Relaxed point defects in MgCdS2 (P-4m2)

Each is one defect in a periodic cell, named by the atoms that it adds and removes. Nearby atoms may have rearranged, and its site needn't be the most stable one. Unless it was free, the lattice is the bulk crystal's, which may come from another functional.

Ag in place of one Cd atom (AgCd11Mg12S24, atomic moments summing to 0.7 μB), relaxed in HSE06:
48
Lattice="-4.0867 -8.1734 -5.7434 4.0867 -8.1734 5.7434 -8.1734 4.0867 5.7434" pbc="T T T"
Cd -6.104 -6.133 -2.905
Ag -2.058 -6.13 -2.84
S -2.041 -12.209 -1.361
S -6.134 -4.101 -1.36
S -6.135 -8.165 -1.349
S -2.033 -8.084 -1.305
S -2.041 -4.175 -1.307
Mg -4.082 -12.255 0.006
Mg 0.005 -12.278 0.006
Mg -8.174 -8.169 0.012
Mg -4.111 -8.146 0.022
Mg -8.173 -4.064 0.004
Mg -4.12 -4.111 0.021
S 0.007 -14.303 1.341
S -4.079 -10.206 1.349
S 0.002 -10.223 1.353
S -8.176 -6.115 1.358
S -4.101 -6.128 1.39
S 0.017 -6.125 1.401
S -8.187 -2.053 1.36
S -4.077 -2.056 1.35
S -0.001 -2.036 1.353
Cd -6.159 -2.047 2.841
Cd -6.12 -10.216 2.878
Cd -2.041 -10.219 2.882
Cd -10.218 -6.058 2.866
Cd -6.15 -6.124 2.902
Cd -2.047 -6.127 2.896
Cd 2.067 -6.128 2.912
Cd -2.046 -2.042 2.882
S -6.122 -12.269 4.381
S -6.127 -8.176 4.397
S -2.042 -8.177 4.399
S 2.053 -8.222 4.384
S -6.122 -4.071 4.405
S -2.045 -4.08 4.411
S -6.12 -0.011 4.391
Mg -8.157 -12.243 5.746
Mg 0.004 -8.187 5.744
Mg -4.086 -8.209 5.758
Mg -8.137 -4.063 5.782
Mg -4.087 -4.091 5.765
Mg -8.134 -0.02 5.772
S -4.088 -6.152 7.101
S 0 -6.136 7.082
S -4.084 -2.041 7.11
Cd -6.128 -6.2 8.608
Cd -2.036 -6.14 8.614

Ag in place of one Cd atom (AgCd11Mg12S24, charge -1), relaxed in HSE06:
48
Lattice="-4.0867 -8.1734 -5.7434 4.0867 -8.1734 5.7434 -8.1734 4.0867 5.7434" pbc="T T T"
Mg -4.087 -8.154 -5.711
Cd -6.091 -6.131 -2.893
Ag -2.047 -6.13 -2.868
Cd -2.038 -10.169 -2.824
S -2.04 -12.258 -1.343
S -6.13 -8.174 -1.343
S -2.035 -8.183 -1.308
S -6.13 -4.097 -1.35
S -2.035 -4.078 -1.311
Mg -4.08 -12.263 0.01
Mg 0.002 -12.283 0.035
Mg -8.171 -8.173 0.006
Mg -4.06 -8.174 -0.008
Mg -0.015 -8.178 0.002
Mg -8.17 -4.067 0.023
Mg -4.062 -4.082 -0.012
Mg -0.016 -4.084 0.001
S -0.015 -14.306 1.34
S -8.163 -2.045 1.332
S -4.093 -10.221 1.37
S 0.012 -10.218 1.371
S -8.178 -6.135 1.36
S -4.095 -6.128 1.364
S 0.016 -6.13 1.37
S -4.087 -2.04 1.367
S 0.019 -2.044 1.37
Cd -6.177 -2.044 2.846
Cd 2.046 -10.267 2.915
Cd -6.129 -10.22 2.898
Cd -2.035 -10.225 2.88
Cd -6.138 -6.123 2.879
Cd -2.042 -6.126 2.862
Cd 2.049 -6.131 2.898
Cd -2.035 -2.033 2.865
S -6.132 -12.273 4.397
S -6.13 -8.165 4.397
S -2.04 -8.164 4.387
S 2.046 -8.179 4.398
S -6.124 -4.081 4.4
S -2.04 -4.083 4.395
S -6.126 -0.009 4.402
Mg 0.004 -8.177 5.749
Mg -4.083 -8.198 5.766
Mg -4.086 -4.089 5.751
S -4.091 -6.129 7.1
S -0.011 -6.134 7.106
S -4.082 -2.045 7.109
Cd -2.054 -6.142 8.625

Ag in place of one Cd atom (AgCd11Mg12S24, charge +1, atomic moments summing to 1.4 μB), relaxed in HSE06:
48
Lattice="-4.0867 -8.1734 -5.7434 4.0867 -8.1734 5.7434 -8.1734 4.0867 5.7434" pbc="T T T"
Cd -6.079 -6.123 -2.857
Ag -2.076 -6.124 -2.864
S -2.034 -12.223 -1.357
S -6.124 -8.167 -1.364
S -2.027 -8.106 -1.326
S -6.131 -4.076 -1.349
S -2.032 -4.15 -1.313
Mg -4.085 -12.248 -0.004
Mg -4.113 -8.152 0.024
Mg -8.205 -4.13 -0.044
Mg -4.119 -4.106 0.036
S 0.087 -14.3 1.307
S -4.065 -10.207 1.338
S -8.189 -6.13 1.346
S -8.279 -2.05 1.338
S 0.002 -10.217 1.371
S -4.081 -6.13 1.378
S -0.002 -6.128 1.401
S -4.141 -2.047 1.363
S -0.031 -2.036 1.364
Cd -6.125 -10.211 2.829
Cd -10.225 -6.095 2.846
Cd -2.049 -10.205 2.878
Cd -6.142 -6.123 2.856
Cd -2.052 -6.133 2.909
Cd -6.183 -2.053 2.898
Cd -2.083 -2.053 2.884
S -6.127 -12.263 4.337
S -6.134 -8.174 4.35
S -2.055 -8.186 4.419
S 2.047 -8.204 4.392
S -6.141 -4.094 4.389
S -2.048 -4.085 4.405
S -6.135 0.004 4.375
Mg -0.004 -8.178 5.749
Mg -8.144 -8.127 5.708
Mg -4.125 -8.138 5.712
Mg -4.094 -4.087 5.745
Mg -4.089 -0.004 5.729
Mg -8.135 -4.066 5.792
Mg -8.132 -0.017 5.787
S -4.076 -6.135 7.101
S 0.069 -6.126 7.088
S -4.095 -2.04 7.087
Cd -6.112 -6.162 8.603
Cd -2.003 -6.141 8.582
Cd -6.111 -2.039 8.623
Mg -4.054 -4.123 11.444

Ag in place of one Cd atom (AgCd11Mg12S24, charge +3), relaxed in HSE06:
48
Lattice="-4.0867 -8.1734 -5.7434 4.0867 -8.1734 5.7434 -8.1734 4.0867 5.7434" pbc="T T T"
S -2.756 -6.878 -2.773
Cd -6.608 -6.127 -2.566
S -6.196 -8.23 -1.373
S -2.148 -8.248 -1.419
S -6.193 -4.028 -1.365
S -2.068 -12.285 -1.341
S -2.078 -3.83 -1.236
Mg -8.255 -4.146 -0.017
Mg -4.191 -4.123 0.003
Mg -4.238 -8.154 0.051
Mg 0.014 -4.03 0.082
S -8.023 -2.033 1.205
S -4.136 -10.211 1.299
S -0.095 -10.099 1.318
S -8.172 -6.189 1.286
S -4.084 -6.132 1.323
S -0.035 -6.071 1.349
S -4.086 -2.068 1.304
S -0.035 -2.015 1.428
Cd -10.183 -6.312 2.741
Cd -6.207 -10.235 2.754
Cd -2.159 -10.174 2.843
Cd 1.943 -10.038 2.816
Cd -6.123 -6.154 2.788
Cd -2.068 -6.119 2.864
Cd -6.034 -2.075 2.879
Cd -2.13 -2.122 2.883
Ag -9.311 -1.083 2.871
S -6.129 -12.259 4.302
S -6.122 -8.216 4.311
S -2.019 -8.162 4.347
S -6.174 -4.133 4.325
S -6.228 0.006 4.327
S 2.023 -8.091 4.417
S -2.095 -4.12 4.403
Mg -8.149 -7.678 5.383
Mg -8.153 3.693 5.45
Mg -4.065 -8.12 5.603
Mg -0.03 -8.195 5.743
Mg -4.147 -4.146 5.71
Mg -0.056 -4.069 5.72
Mg -4.177 -0.074 5.7
Mg -8.084 -3.96 5.767
S -0.024 -6.128 7.043
S -4.158 -2.096 7.03
S -4.179 -6.192 7.091
Cd -2.095 -6.143 8.52
Cd -6.139 -2.031 8.566

Ag in place of one Cd atom (AgCd11Mg12S24, charge +2, atomic moments summing to 0.7 μB), loosely relaxed in HSE06:
48
Lattice="-4.0867 -8.1734 -5.7434 4.0867 -8.1734 5.7434 -8.1734 4.0867 5.7434" pbc="T T T"
Cd -6.534 -6.09 -2.503
Ag -1.678 -5.904 -2.321
S -1.968 -12.261 -1.335
S -6.122 -8.196 -1.302
S -1.939 -8.126 -1.313
S -6.248 -3.974 -1.238
S -2.068 -3.944 -1.071
Mg -8.433 -4.191 -0.138
Mg -4.036 -12.232 -0.033
Mg -4.032 -8.108 -0.011
Mg -8.171 -8.178 0.076
Mg 0.043 -8.184 0.118
Mg -4.191 -4.039 0.108
Mg 0.026 -4.067 0.184
S -9.38 -2.132 1.051
S -4.039 -10.185 1.27
S -8.207 -6.087 1.317
S -4.017 -6.096 1.341
S 0.024 -10.273 1.396
S 0.019 -6.148 1.443
S -4.146 -2.003 1.445
S 0.043 -1.981 1.436
Cd -6.13 -10.243 2.697
Cd -6.108 -6.047 2.709
Cd -2.065 -10.193 2.832
Cd 2.043 -10.229 2.917
Cd -2.033 -6.161 2.944
Cd -10.17 -6.105 2.924
Cd -2.019 -2.068 2.886
Cd -5.713 -2.056 3.353
S -6.185 -12.367 4.088
S -6.13 -8.142 4.112
S 2.063 -8.193 4.436
S -6.13 -4.196 4.45
S -2.027 -4.1 4.42
S -2.081 -8.23 4.46
S -6.157 0.075 4.465
Mg -8.023 -8.062 5.59
Mg -4.245 -8.147 5.569
Mg -8.068 3.95 5.598
Mg 0.004 -8.199 5.751
Mg -4.055 -4.194 5.78
S -7.373 -10.232 6.717
S 0.096 -6.131 7.047
S -4.138 -2.101 7.03
S -4.155 -6.271 7.071
Cd -2.043 -6.278 8.42
Cd -6.086 -2.059 8.651
